Relaxed structures: MgI2 on MoTe2

In the stack, the two sheets are strained by up to about 3% to share a cell.

The stack (I6Mg3Mo4Te8), relaxed in r2SCAN+rVV10:
21
Lattice="7.1418 0 0 -3.5709 6.185 0 0 0 24.8318" pbc="T T F"
Te 0.001 2.06 7.009
Te 3.571 2.06 7.009
Te -1.786 5.152 7.009
Te 1.784 5.154 7.009
Mo 3.567 0 8.796
Mo 1.788 3.093 8.794
Mo 5.356 3.089 8.795
Mo 3.57 6.182 8.793
Te 0.007 2.059 10.574
Te 3.572 2.061 10.587
Te -1.789 5.148 10.582
Te 1.78 5.158 10.579
I 2.693 0.171 14.471
I -0.887 2.234 14.481
I 2.694 4.29 14.475
Mg 3.883 2.237 16.143
Mg 0.313 0.177 16.166
Mg 0.312 4.302 16.166
I 5.071 0.17 17.84
I 1.501 2.231 17.84
I -2.071 4.293 17.841
